Relaxed structures from a DFT study of an O vacancy in amorphous In-Ga-Zn oxide (In:Ga:Zn = 3:1:2)

They can include metastable forms and reference structures, such as a clean host or a free molecule. Learned potentials proposed many of the starting structures, and made any amorphous part.

A periodic cell (Ga12In36O95Zn24, charge +2), relaxed in r2SCAN:
167
Lattice="13.0138 0 0 0 13.0138 0 0 0 13.0138" pbc="T T T"
In 8.434 4.51 0.231
O 7.634 0.025 0.396
O 10.767 0.204 0.44
O 3.199 3.201 0.418
In 5.202 4.231 0.465
O 1.941 8.159 0.53
O 4.68 13.004 0.657
In 1.356 10.079 0.983
Zn 10.75 9.229 1.123
O 6.947 3.182 1.183
In 0.967 6.464 1.266
Ga 9.228 12.701 1.271
O 12.31 5.19 1.365
Zn 11.849 11.759 1.412
Zn 10.657 6.199 1.535
O 9.748 10.897 1.488
Zn 2.978 0.049 1.635
Ga 12.238 3.344 1.726
O 7.555 8.364 1.686
O 4.606 7.227 1.81
Zn 6.192 12.74 1.808
In 5.549 9.085 1.974
O 12.467 9.869 2.059
O 8.962 5.33 2.177
O 2.548 11.218 2.234
O 0.66 2.464 2.34
O 2.35 5.375 2.336
In 2.544 3.32 2.438
Zn 8.348 10.083 2.449
O 10.405 7.853 2.53
O 6.521 10.933 2.511
O 4.805 4.314 2.606
O 10.755 2.866 2.682
O 9.185 0.311 2.997
O 12.466 12.708 2.974
O 3.022 1.322 3.148
Ga 4.767 6.087 3.21
O 0.398 7.153 3.179
In 6.281 2.996 3.261
In 8.351 7.242 3.26
O 6.125 0.857 3.429
Zn 0.995 0.935 3.58
In 11.025 1.059 3.681
In 12.087 8.59 3.736
In 9.64 4.153 3.883
O 4.594 9.386 3.876
O 6.338 6.692 4.092
O 8.195 9.241 4.24
In 1.658 5.983 4.295
In 2.856 10.726 4.258
O 7.963 3.034 4.388
In 6.285 10.659 4.632
Zn 12.796 11.503 4.563
In 8.005 0.814 4.68
O 1.665 3.947 4.73
O 3.691 6.363 4.676
O 0.711 9.725 4.665
In 4.337 0.865 4.814
O 8.998 5.981 4.822
O 1.62 12.38 4.826
O 12.68 1.467 5.042
O 11.503 4.664 4.973
O 5.035 2.834 5.149
O 11.013 11.533 5.328
O 4.506 11.841 5.256
O 7.946 11.717 5.35
O 9.864 1.557 5.554
In 4.463 8.038 5.607
O 10.971 8.377 5.579
Zn 3.308 3.597 5.666
Zn 7.206 5.979 5.668
In 9.531 10.088 5.669
In 12.869 3.337 5.877
In 10.667 6.287 6.044
O 1.286 7.044 6.126
Ga 1.208 8.894 6.241
O 2.97 9.526 6.182
O 2.804 1.629 6.293
O 6.851 0.865 6.446
O 5.804 9.579 6.44
Ga 1.657 0.221 6.496
In 11.108 0.239 6.661
O 6.555 4.678 6.908
In 6.189 2.667 7.064
O 0.01 12.655 7.121
Zn 9.715 2.767 7.225
O 7.789 7.044 7.251
O 3.471 4.512 7.364
O 9.851 4.746 7.354
In 4.229 10.885 7.425
In 7.615 12.1 7.43
O 8.447 9.922 7.535
O 0.706 4.207 7.611
Ga 0.951 6.027 7.649
O 4.789 7.394 7.58
Ga 6.956 8.624 7.567
O 11.595 2.16 7.692
O 12.061 6.527 7.703
O 0.27 9.396 7.714
Zn 4.999 5.517 7.845
O 2.541 12.104 7.754
O 9.554 12.603 7.877
Zn 11.773 8.369 8.253
O 5.775 11.923 8.378
O 8.1 2.934 8.492
In 2.605 3.077 8.479
In 7.949 5.222 8.487
In 0.402 11.278 8.539
O 4.859 2.163 8.643
O 1.306 1.547 8.846
In 11.142 5.083 9.022
Zn 3.476 7.734 8.978
O 1.842 6.711 9.081
Ga 12.547 2.063 9.311
O 6.747 8.965 9.348
Zn 2.623 0.186 9.391
O 3.614 9.791 9.351
Zn 5.5 0.446 9.533
O 5.973 5.001 9.563
O 10.637 8.723 9.703
Zn 10.194 12.405 9.698
In 8.701 9.55 9.799
O 11.805 11.338 9.823
O 9.325 5.667 9.928
O 9.987 1.272 10.114
Ga 8.38 2.099 10.114
Zn 5.137 3.34 10.18
O 12.032 3.629 10.162
O 1.54 11.764 10.247
O 7.074 0.896 10.595
O 3.036 3.182 10.625
O 11.991 6.349 10.58
Zn 0.8 7.062 10.698
Ga 2.316 10.12 10.663
O 8.968 11.331 10.743
O 3.924 0.38 10.822
O 12.433 1.002 10.834
O 4.373 7.616 10.756
O 0.87 9.015 10.765
In 5.375 9.472 10.761
Zn 5.623 6.097 11.069
In 11.967 9.857 11.214
In 10.086 7.16 11.251
O 5.769 11.368 11.4
O 8.389 8.302 11.514
Zn 7.51 12.184 11.56
In 0.685 12.87 11.848
O 8.69 2.799 11.929
In 10.739 1.673 11.987
O 5.342 2.631 11.982
Zn 2.502 4.494 11.952
In 12.127 4.793 12.024
Ga 3.514 1.88 12.076
O 1.072 5.715 12.217
Ga 4.253 12.047 12.176
O 4.101 5.548 12.316
O 3.063 10.593 12.288
O 11.298 8.456 12.525
Zn 7.014 1.79 12.66
O 10.176 5.592 12.706
O 6.803 5.744 12.67
O 12.97 11.186 12.801
O 2.245 0.65 12.876
In 3.802 7.532 12.883
Zn 7.242 7.714 12.886
O 5.495 8.84 12.863
O 11.95 2.975 12.966

A periodic cell (Ga12In36O95Zn24, charge +2), relaxed in HSE06:
167
Lattice="13.0138 0 0 0 13.0138 0 0 0 13.0138" pbc="T T T"
In 8.445 4.51 0.227
O 7.645 0.007 0.422
O 10.753 0.185 0.441
O 3.233 3.192 0.418
In 5.234 4.225 0.449
O 1.939 8.14 0.547
O 4.689 12.963 0.63
In 1.338 10.05 0.986
Zn 10.765 9.238 1.125
O 6.957 3.183 1.171
In 0.992 6.442 1.312
Ga 9.232 12.686 1.296
O 12.31 5.214 1.371
Zn 11.869 11.774 1.386
Zn 10.651 6.207 1.526
O 9.737 10.886 1.502
Zn 2.975 0.004 1.581
Ga 12.25 3.375 1.738
O 7.546 8.34 1.695
O 4.58 7.239 1.821
Zn 6.189 12.71 1.799
In 5.551 9.064 1.983
O 12.47 9.864 2.067
O 8.974 5.329 2.169
O 2.553 11.174 2.209
O 0.671 2.51 2.369
In 2.578 3.283 2.403
O 2.329 5.318 2.392
Zn 8.332 10.06 2.444
O 10.412 7.857 2.537
O 6.506 10.903 2.522
O 4.819 4.311 2.584
O 10.779 2.885 2.699
O 12.454 12.74 2.95
O 9.211 0.315 3.009
O 3.014 1.292 3.082
Ga 4.766 6.081 3.208
O 0.414 7.114 3.218
In 6.279 2.997 3.255
In 8.338 7.221 3.259
O 6.137 0.859 3.403
Zn 0.993 0.952 3.59
In 11.034 1.084 3.684
In 12.091 8.545 3.736
In 9.636 4.158 3.87
O 4.601 9.364 3.885
O 6.361 6.618 4.054
O 8.199 9.222 4.24
In 2.88 10.717 4.228
O 7.979 3.023 4.331
In 1.668 5.949 4.35
Zn 12.768 11.476 4.478
O 0.675 9.701 4.63
In 6.284 10.625 4.64
In 4.343 0.833 4.72
In 8.022 0.824 4.662
O 3.684 6.399 4.658
O 8.988 5.974 4.815
O 1.585 12.309 4.777
O 1.613 3.966 4.888
O 11.468 4.659 5.001
O 12.675 1.474 5.05
O 5.027 2.793 5.132
O 4.525 11.824 5.215
O 11.024 11.519 5.336
O 7.934 11.703 5.331
O 9.883 1.548 5.549
In 4.405 8.05 5.636
O 10.963 8.373 5.61
In 9.529 10.1 5.633
Zn 7.185 5.938 5.666
Zn 3.24 3.422 5.789
In 12.817 3.339 5.912
O 2.826 1.488 6.102
In 10.623 6.274 6.052
O 1.267 7.103 6.139
Ga 1.188 8.952 6.221
O 2.951 9.571 6.162
Ga 1.669 0.151 6.43
O 5.792 9.537 6.445
O 6.979 0.906 6.458
In 11.13 0.236 6.642
O 6.56 4.625 6.915
In 6.122 2.627 7.054
Zn 9.699 2.757 7.243
O 0.032 12.701 7.152
O 7.729 7.014 7.252
O 9.852 4.75 7.37
In 4.248 10.903 7.42
In 7.66 12.121 7.399
O 3.55 4.29 7.479
Ga 7.016 8.648 7.546
O 8.484 9.911 7.506
O 0.589 4.355 7.648
O 4.652 7.322 7.56
O 11.592 2.166 7.689
Ga 0.814 6.185 7.665
O 11.967 6.615 7.718
O 0.243 9.451 7.69
O 2.57 12.124 7.739
Zn 4.99 5.478 7.828
O 9.597 12.583 7.872
Zn 11.633 8.504 8.09
O 5.833 11.894 8.334
In 7.934 5.194 8.498
In 0.424 11.311 8.541
O 8.158 2.95 8.554
O 5.021 2.031 8.687
In 2.239 3.466 8.733
O 1.281 1.675 8.858
In 11.123 5.112 9.035
Zn 3.443 7.717 9.005
O 1.817 6.639 9.116
Zn 2.651 0.331 9.307
Ga 12.475 2.041 9.34
O 6.76 8.971 9.328
O 3.625 9.78 9.329
Zn 5.596 0.374 9.574
O 5.965 4.996 9.565
O 10.629 8.767 9.671
Zn 10.203 12.398 9.704
In 8.693 9.549 9.82
O 9.316 5.716 9.906
O 11.858 11.381 9.854
O 10.054 1.278 10.136
Ga 8.434 2.093 10.146
Zn 5.135 3.294 10.114
O 12.056 3.664 10.147
O 1.601 11.813 10.197
O 11.982 6.358 10.598
Ga 2.334 10.154 10.63
O 7.151 0.88 10.664
O 3.019 3.25 10.669
Zn 0.785 7.081 10.733
O 0.893 9.04 10.749
In 5.38 9.457 10.741
O 8.982 11.32 10.742
O 3.93 0.395 10.806
O 4.366 7.62 10.771
O 12.478 1.039 10.896
Zn 5.606 6.075 11.069
In 10.087 7.179 11.24
In 11.982 9.853 11.177
O 5.78 11.362 11.341
O 8.387 8.299 11.513
Zn 7.538 12.154 11.604
In 0.732 12.841 11.812
In 10.765 1.661 12.028
O 5.342 2.643 11.962
O 8.739 2.798 11.954
In 12.114 4.807 12.029
Ga 3.536 1.878 12.066
Zn 2.514 4.519 12.058
Ga 4.27 12.045 12.129
O 3.084 10.6 12.248
O 1.055 5.717 12.252
O 4.115 5.573 12.367
O 11.276 8.502 12.495
Zn 7.032 1.787 12.647
O 10.167 5.613 12.696
O 6.816 5.732 12.665
O 13.008 11.186 12.796
O 2.245 0.673 12.854
In 3.81 7.557 12.892
Zn 7.242 7.706 12.887
O 5.499 8.847 12.866
O 11.927 3.011 12.984

A periodic cell (Ga12In36O95Zn24, charge +2), relaxed in r2SCAN:
167
Lattice="13.0138 0 0 0 13.0138 0 0 0 13.0138" pbc="T T T"
O 12.257 2.781 0.058
In 8.589 4.458 0.187
O 2.167 0.79 0.269
O 10.838 0.094 0.416
O 3.391 3.168 0.42
In 5.361 4.319 0.417
O 4.434 9.686 0.47
O 7.655 12.994 0.467
O 1.88 8.1 0.56
O 4.647 12.919 0.623
Zn 10.708 9.267 0.96
In 1.238 9.937 1.145
O 6.994 3.162 1.212
O 9.51 10.772 1.217
In 1.091 6.333 1.34
Zn 12.159 11.954 1.276
Ga 9.299 12.617 1.271
O 12.392 5.09 1.428
Zn 10.77 6.15 1.504
O 7.318 8.336 1.598
O 4.572 7.153 1.734
Ga 12.366 3.262 1.838
Zn 2.851 12.918 1.813
Zn 6.215 12.725 1.852
O 9.05 5.294 2.089
O 12.331 9.989 2.067
In 5.369 9.034 2.168
O 10.349 7.841 2.34
Zn 8.171 10.048 2.281
O 2.486 11.114 2.339
In 2.737 3.217 2.39
O 4.823 4.303 2.554
O 2.389 5.262 2.569
O 6.404 10.93 2.618
O 0.793 2.616 2.7
O 10.834 2.766 2.711
O 12.627 12.802 2.936
O 9.229 0.15 3.033
In 8.287 7.207 3.116
O 3.094 1.231 3.24
Ga 4.613 6.06 3.211
O 0.43 7.115 3.177
In 6.287 3.016 3.263
O 6.173 0.842 3.435
In 12.032 8.507 3.609
In 11.041 0.951 3.729
Zn 1.059 0.998 3.824
In 9.68 4.125 3.812
O 6.269 6.601 4.042
O 4.548 9.336 4.064
O 8.194 9.272 4.117
O 8.003 2.996 4.322
In 2.84 10.693 4.37
Zn 12.839 11.467 4.409
In 1.573 5.933 4.452
O 0.752 9.72 4.489
In 8.008 0.813 4.691
O 8.884 5.928 4.657
O 3.609 6.44 4.72
In 6.351 10.532 4.734
In 4.495 0.757 4.851
O 11.376 4.766 4.994
O 4.948 2.843 5.075
O 1.562 12.323 5.055
O 12.598 1.458 5.162
O 11.088 11.701 5.232
O 10.877 8.403 5.343
O 1.468 4.073 5.35
In 9.615 10.206 5.434
O 4.558 11.721 5.417
O 7.931 11.699 5.526
O 9.822 1.518 5.586
Zn 7.14 5.764 5.564
Zn 3.131 3.284 5.788
In 4.475 7.999 5.768
In 12.571 3.383 6.012
In 10.305 6.336 6.108
O 1.048 7.201 6.12
Ga 1.057 9.043 6.173
O 3.033 1.347 6.292
O 2.902 9.512 6.306
O 6.634 0.906 6.382
O 6.118 9.281 6.451
Ga 1.696 0.194 6.742
In 11.181 0.281 6.686
O 6.625 4.547 6.948
In 5.774 2.652 7.116
O 8.1 6.809 7.079
Zn 9.587 2.64 7.272
O 9.87 4.593 7.375
Ga 7.57 8.526 7.362
O 9.197 9.519 7.417
O 12.86 9.643 7.377
O 3.789 4.071 7.459
In 4.092 10.979 7.474
In 7.507 12.36 7.53
Ga 0.333 6.48 7.622
O 0.018 12.981 7.567
O 11.557 2.228 7.724
O 11.56 6.872 7.747
O 4.6 7.215 7.694
O 0.071 4.635 7.754
O 9.48 12.748 7.84
Zn 5.089 5.425 7.872
Zn 11.132 8.811 7.856
O 2.381 12.008 8.049
O 1.424 2.192 8.481
In 8.056 5.061 8.539
O 5.806 11.674 8.547
In 2.046 4.239 8.575
In 0.369 11.24 8.604
O 8.189 2.829 8.665
O 4.998 1.838 8.891
O 1.716 6.418 8.891
In 11.219 4.906 9.02
Zn 3.327 7.593 8.995
Ga 12.733 1.943 9.192
O 7.178 8.672 9.158
O 3.848 9.654 9.231
Zn 3.048 1.666 9.36
O 6.077 4.973 9.602
Zn 10.06 12.313 9.629
O 10.862 8.746 9.825
O 9.473 5.707 9.92
O 11.713 11.436 9.865
Zn 5.438 0.176 9.962
In 8.924 9.364 10.03
In 5.754 9.713 10.146
O 0.88 9.845 10.077
Zn 5.14 3.328 10.213
O 10.124 1.094 10.309
Ga 8.529 2.007 10.266
O 12.028 3.362 10.269
O 3.106 3.616 10.277
O 8.54 11.31 10.333
O 12.275 6.155 10.555
Ga 2.574 9.717 10.611
O 0.033 0.802 10.681
O 7.159 0.816 10.707
Zn 1.078 6.79 10.832
O 3.508 0.579 10.906
O 2.737 7.885 10.916
Zn 5.858 6.17 11.043
In 12.125 9.965 11.224
In 10.453 7.096 11.259
O 5.732 11.393 11.365
O 5.663 8.054 11.544
Zn 7.569 12.165 11.692
In 1.481 12.728 11.693
O 8.821 8.304 11.827
O 2.804 11.033 11.847
In 11.344 1.41 11.89
O 5.386 2.548 12.013
O 8.711 2.793 11.963
Zn 2.737 4.384 11.979
In 12.28 4.592 12.066
O 4.249 5.648 12.208
O 1.214 5.478 12.353
O 11.691 8.461 12.539
Ga 3.83 1.492 12.566
Zn 7.123 1.804 12.703
O 10.395 5.491 12.662
O 6.968 5.677 12.681
Ga 4.449 11.319 12.688
In 3.855 7.673 12.797
Zn 7.305 7.681 12.772
O 0.217 11.256 12.755

A periodic cell (Ga12In36O95Zn24, charge +2), relaxed in HSE06:
167
Lattice="13.0138 0 0 0 13.0138 0 0 0 13.0138" pbc="T T T"
O 12.168 2.819 0.044
O 2.191 0.769 0.239
In 8.58 4.446 0.207
O 10.846 0.086 0.449
O 3.411 3.132 0.419
In 5.348 4.277 0.436
O 4.425 9.667 0.438
O 7.653 0.008 0.501
O 1.86 8.079 0.559
O 4.658 12.89 0.599
Zn 10.692 9.277 0.961
In 1.24 9.923 1.132
O 6.98 3.159 1.235
In 1.081 6.309 1.342
O 9.525 10.788 1.307
Zn 12.159 11.927 1.292
Ga 9.296 12.622 1.288
O 12.373 5.102 1.419
Zn 10.743 6.152 1.485
O 7.289 8.329 1.632
O 4.558 7.172 1.749
Ga 12.336 3.277 1.824
Zn 2.862 12.896 1.791
Zn 6.21 12.727 1.862
O 12.352 9.961 2.047
O 9.039 5.295 2.102
In 5.339 9.054 2.16
O 10.344 7.84 2.329
Zn 8.141 10.04 2.284
O 2.494 11.086 2.321
In 2.714 3.202 2.365
O 2.365 5.228 2.549
O 0.778 2.586 2.615
O 4.823 4.308 2.561
O 6.38 10.925 2.623
O 10.83 2.781 2.734
O 9.236 0.188 3.039
O 12.592 12.791 2.953
In 8.293 7.215 3.141
O 3.078 1.23 3.21
Ga 4.672 6.07 3.212
O 0.452 7.098 3.18
In 6.274 3.019 3.276
O 6.152 0.856 3.437
In 12.054 8.488 3.573
In 11.037 0.97 3.747
Zn 1.031 1 3.79
In 9.662 4.136 3.811
O 6.319 6.564 4.024
O 4.55 9.337 4.066
O 8.184 9.268 4.121
O 8.004 2.996 4.3
In 1.619 5.928 4.436
In 2.837 10.684 4.356
Zn 12.827 11.472 4.432
O 0.749 9.719 4.482
In 8.008 0.829 4.668
O 8.91 5.952 4.69
O 3.64 6.466 4.694
In 6.342 10.531 4.735
In 4.456 0.758 4.819
O 11.376 4.728 4.98
O 1.578 12.312 5.005
O 12.596 1.471 5.141
O 4.922 2.827 5.07
O 1.46 4.059 5.286
O 10.898 8.368 5.279
O 11.073 11.678 5.257
In 9.623 10.18 5.393
O 4.551 11.733 5.395
O 7.918 11.708 5.493
O 9.81 1.485 5.622
Zn 7.161 5.801 5.604
Zn 3.099 3.268 5.814
In 4.451 8.023 5.785
In 12.591 3.37 6
In 10.401 6.321 6.056
O 1.091 7.187 6.111
Ga 1.056 9.028 6.151
O 3.01 1.327 6.275
O 2.899 9.521 6.293
O 6.674 0.957 6.359
O 6.099 9.3 6.457
Ga 1.691 0.149 6.696
In 11.143 0.246 6.721
O 6.618 4.527 6.947
In 5.758 2.66 7.076
O 7.955 6.824 7.164
Zn 9.624 2.676 7.281
O 9.221 9.484 7.322
O 9.883 4.638 7.36
Ga 7.571 8.577 7.386
O 12.868 9.583 7.378
O 3.74 4.109 7.455
In 4.118 10.99 7.462
In 7.498 12.402 7.46
O 0.017 12.902 7.472
Ga 0.352 6.484 7.604
O 11.574 2.194 7.72
O 0.083 4.643 7.715
O 11.581 6.881 7.726
O 4.578 7.214 7.693
Zn 5.091 5.423 7.864
Zn 11.09 8.812 7.878
O 9.459 12.665 7.905
O 2.382 11.975 8.007
O 1.406 2.203 8.504
In 8.058 5.067 8.533
O 5.8 11.771 8.484
In 2.026 4.24 8.597
In 0.395 11.197 8.553
O 8.249 2.865 8.69
O 4.991 1.884 8.852
O 1.692 6.411 8.907
In 11.222 4.963 9.002
Zn 3.289 7.584 8.979
Ga 12.718 1.993 9.225
O 7.23 8.971 9.159
O 3.84 9.655 9.225
Zn 3.044 1.682 9.357
O 6.075 4.972 9.596
Zn 10.113 12.354 9.693
O 10.792 8.789 9.827
O 11.806 11.493 9.839
Zn 5.461 0.219 9.887
O 9.478 5.723 9.897
O 0.866 9.82 10.067
Zn 5.133 3.33 10.206
O 12.071 3.455 10.226
In 8.904 9.449 10.215
In 5.665 9.602 10.226
O 10.192 1.174 10.308
Ga 8.556 2.015 10.275
O 3.1 3.624 10.282
O 7.211 0.762 10.629
O 12.253 6.199 10.57
Ga 2.552 9.709 10.601
O 0.058 0.858 10.721
Zn 1.067 6.798 10.848
O 3.537 0.576 10.877
O 2.747 7.887 10.922
O 9.013 11.313 10.896
Zn 5.843 6.092 11.086
In 10.43 7.104 11.246
In 12.097 10.006 11.189
O 5.792 11.31 11.372
O 5.647 7.981 11.562
Zn 7.566 12.174 11.706
In 1.484 12.72 11.683
O 8.764 8.211 11.848
O 2.828 11.048 11.793
In 11.369 1.357 11.931
O 5.402 2.52 12.003
O 8.662 2.801 11.969
Zn 2.723 4.361 11.999
In 12.247 4.612 12.047
O 4.233 5.62 12.253
O 1.191 5.46 12.351
Ga 3.849 1.463 12.544
O 11.632 8.524 12.493
Zn 7.128 1.802 12.73
O 10.364 5.492 12.651
O 6.945 5.631 12.718
Ga 4.465 11.303 12.656
In 3.832 7.643 12.815
Zn 7.271 7.62 12.835
O 0.242 11.256 12.755

A periodic cell (Ga12In36O95Zn24, charge +2), relaxed in r2SCAN:
167
Lattice="13.0138 0 0 0 13.0138 0 0 0 13.0138" pbc="T T T"
O 12.2 2.789 0.042
In 8.526 4.487 0.095
O 2.161 0.776 0.184
O 3.673 3.141 0.349
O 7.614 0.046 0.429
O 10.811 0.149 0.478
O 4.699 9.561 0.537
In 5.326 4.765 0.659
O 1.961 8.108 0.657
O 4.636 12.835 0.673
Zn 10.733 9.283 0.956
In 1.247 9.986 1.047
O 6.846 3.306 1.16
In 1.088 6.338 1.334
O 9.576 10.817 1.31
Zn 12.067 11.921 1.333
Ga 9.251 12.65 1.264
O 12.376 5.1 1.399
Zn 10.737 6.124 1.482
O 7.4 8.337 1.601
O 4.742 6.951 1.685
Ga 12.358 3.27 1.818
Zn 2.853 12.911 1.762
Zn 6.204 12.687 1.877
O 9.014 5.274 2.061
O 12.373 9.975 2.078
In 2.792 3.205 2.277
O 10.386 7.831 2.324
In 5.482 8.892 2.284
Zn 8.206 10.083 2.322
O 2.498 11.1 2.3
O 2.398 5.248 2.527
O 0.843 2.617 2.558
O 10.858 2.777 2.735
O 4.807 4.322 2.691
O 6.433 10.913 2.673
O 12.601 12.812 2.941
O 9.194 0.184 3.032
In 8.368 7.236 3.124
O 3.11 1.248 3.172
O 0.432 7.103 3.176
In 6.291 3.002 3.269
Ga 4.634 6.077 3.33
O 6.173 0.846 3.431
In 12.059 8.518 3.617
Zn 1.056 1.033 3.714
In 11.028 0.953 3.749
In 9.678 4.136 3.805
O 6.271 6.705 4.098
O 4.556 9.306 4.084
O 8.235 9.285 4.141
O 8.021 2.975 4.294
In 2.854 10.67 4.32
In 1.572 5.922 4.428
Zn 12.85 11.483 4.404
O 0.749 9.724 4.556
In 7.995 0.782 4.726
O 8.896 5.945 4.668
In 4.468 0.781 4.817
O 3.591 6.481 4.771
In 6.379 10.576 4.795
O 1.605 12.332 4.93
O 11.378 4.764 4.996
O 12.664 1.489 5.113
O 4.953 2.86 5.069
O 11.084 11.709 5.218
O 1.464 4.068 5.289
O 10.919 8.408 5.356
O 4.55 11.742 5.386
In 9.616 10.236 5.469
O 9.824 1.512 5.59
Zn 7.165 5.864 5.612
O 7.922 11.739 5.639
Zn 3.141 3.348 5.753
In 4.517 8.021 5.833
In 12.589 3.374 6.007
In 10.349 6.352 6.109
O 1.103 7.171 6.128
O 2.987 1.411 6.215
Ga 1.109 9.008 6.207
O 2.935 9.553 6.319
O 6.601 0.96 6.384
O 6.192 9.24 6.44
Ga 1.613 0.274 6.55
In 11.087 0.24 6.725
O 6.593 4.617 6.951
In 5.747 2.709 7.108
O 8.13 6.839 7.134
Zn 9.606 2.679 7.244
O 13.005 12.888 7.334
O 9.884 4.615 7.375
Ga 7.661 8.579 7.394
O 9.31 9.508 7.43
In 4.043 11.07 7.449
O 3.785 4.079 7.463
Ga 0.397 6.429 7.624
O 0.053 9.479 7.602
O 11.546 2.181 7.721
O 0.114 4.59 7.749
In 7.414 12.593 7.738
O 11.621 6.85 7.757
O 4.602 7.265 7.784
Zn 5.051 5.453 7.922
Zn 11.19 8.806 7.904
O 9.445 12.725 7.902
O 2.426 12.265 7.996
O 1.384 2.108 8.443
In 8.05 5.053 8.545
In 0.394 11.316 8.524
O 8.155 2.84 8.585
In 2.065 4.109 8.643
O 5.738 11.592 8.56
O 4.899 1.742 8.787
O 1.74 6.351 8.93
Zn 2.989 1.153 8.986
In 11.235 4.934 9.014
Zn 3.261 7.632 9.027
Ga 12.705 1.959 9.21
O 7.272 8.902 9.17
O 3.729 9.726 9.242
O 6.033 4.881 9.623
O 11.615 11.356 9.581
Zn 10.052 12.423 9.698
O 10.869 8.735 9.848
O 9.47 5.681 9.933
O 7.393 0.412 9.997
In 5.681 9.78 10.048
Zn 5.391 0.261 10.117
In 8.978 9.497 10.131
Ga 8.465 1.968 10.176
Zn 5.018 3.211 10.155
O 12.109 3.418 10.24
O 10.148 1.234 10.333
O 3.098 3.581 10.35
O 1 10.605 10.351
O 12.989 0.717 10.622
O 12.259 6.166 10.587
Ga 2.569 9.813 10.696
O 3.327 0.362 10.777
Zn 1.07 6.733 10.838
O 2.585 7.982 10.92
Zn 5.814 6.162 10.986
O 9.133 11.305 11.016
In 12.016 10.133 11.183
In 10.448 7.116 11.257
O 5.607 8.068 11.414
O 5.767 11.386 11.403
O 5.412 1.857 11.635
Zn 7.591 12.211 11.621
In 1.463 12.587 11.627
O 8.333 2.82 11.826
O 8.815 8.291 11.827
In 11.411 1.323 11.913
Zn 2.773 4.364 12.024
In 12.273 4.59 12.062
O 4.203 5.731 12.185
O 2.829 10.848 12.197
Ga 3.785 1.371 12.442
O 1.226 5.448 12.369
O 11.712 8.567 12.488
O 10.356 5.468 12.638
O 6.943 5.783 12.656
Zn 7.254 7.777 12.728
Zn 6.947 1.866 12.838
In 3.858 7.743 12.78
Ga 4.552 11.209 12.807
O 0.1 11.322 12.784
